Relaxed point defects in FeAl5 (I4/mcm)

Each is one defect in a periodic cell, named by the atoms that it adds and removes. Nearby atoms may have rearranged, and its site needn't be the most stable one. Unless it was free, the lattice is the bulk crystal's, which may come from another functional.

One Fe vacancy (Al80Fe15, net moment 2.2 μB), relaxed in r2SCAN:
95
Lattice="0 12.5589 0 -6.2795 -6.2795 -9.5397 -25.1178 0 -19.0795" pbc="T T T"
Al -30.409 -2.158 -27.227
Al -30.386 4.049 -27.23
Fe -28.259 -3.141 -26.234
Fe -28.259 3.141 -26.234
Al -27.269 0.967 -25.259
Al -27.276 -5.291 -25.241
Al -29.167 5.268 -25.239
Al -28.224 -3.114 -23.841
Al -25.118 0 -23.84
Al -28.231 3.106 -23.841
Al -25.118 6.279 -23.844
Al -24.145 -4.117 -22.433
Al -26.086 -2.147 -22.428
Al -27.264 0.969 -22.428
Al -24.149 2.147 -22.428
Al -26.091 4.117 -22.433
Al -27.286 7.255 -22.436
Fe -21.982 -3.144 -21.464
Fe -25.118 6.279 -21.464
Fe -25.118 0 -21.444
Al -24.147 -2.128 -20.473
Al -21.006 -0.976 -20.492
Al -22.989 0.971 -20.473
Al -24.142 4.112 -20.492
Al -20.985 5.311 -20.501
Al -22.956 7.252 -20.496
Al -21.944 -3.166 -19.088
Al -21.952 3.174 -19.088
Al -25.118 6.279 -19.085
Al -17.856 -2.154 -17.667
Al -20.997 -0.988 -17.687
Al -22.887 1.011 -17.69
Al -19.821 2.154 -17.667
Al -17.871 4.128 -17.67
Al -20.99 5.312 -17.67
Al -22.964 7.262 -17.667
Al -19.805 8.431 -17.67
Fe -18.838 0 -16.695
Fe -18.838 6.279 -16.695
Al -14.713 -5.297 -15.722
Al -16.68 -0.988 -15.702
Al -14.79 1.011 -15.699
Al -17.856 2.154 -15.722
Al -19.805 4.128 -15.719
Al -16.687 5.312 -15.719
Al -17.871 8.431 -15.719
Al -19.821 10.405 -15.722
Al -15.725 3.174 -14.301
Al -12.559 6.279 -14.304
Al -15.733 9.393 -14.301
Al -11.583 -4.112 -12.897
Al -13.53 -2.128 -12.916
Al -14.687 0.971 -12.916
Al -11.588 2.128 -12.916
Al -13.535 4.112 -12.897
Al -16.692 5.311 -12.888
Al -14.721 7.252 -12.893
Al -16.67 11.583 -12.897
Fe -12.559 0 -11.945
Fe -9.423 3.144 -11.925
Fe -12.559 6.279 -11.925
Fe -15.695 9.415 -11.925
Al -11.59 -2.147 -10.961
Al -8.442 -0.973 -10.956
Al -10.412 0.969 -10.961
Al -13.528 2.147 -10.961
Al -11.586 4.117 -10.956
Al -10.391 7.255 -10.953
Al -13.532 8.442 -10.956
Al -8.408 5.309 -10.933
Al -9.453 -3.114 -9.548
Al -12.559 0 -9.549
Al -9.445 3.106 -9.548
Al -12.559 6.279 -9.545
Al -6.279 6.279 -9.428
Al -8.51 5.268 -8.15
Al -7.29 8.51 -8.15
Al -8.433 -0.982 -8.128
Al -10.408 0.967 -8.13
Al -7.268 2.158 -8.148
Al -10.401 7.268 -8.148
Fe -6.279 0 -7.155
Fe -9.417 3.141 -7.155
Fe -9.417 9.417 -7.155
Al -4.125 -0.982 -6.182
Al -5.291 2.158 -6.162
Al -7.29 4.049 -6.159
Al -5.268 8.51 -6.159
Al -7.268 10.401 -6.162
Al -6.279 6.279 -4.881
Al -4.151 5.309 -3.377
Al -4.117 11.586 -3.353
Fe -3.136 3.144 -2.385
Al -0.971 2.128 -1.393
Al -0.976 8.447 -1.413
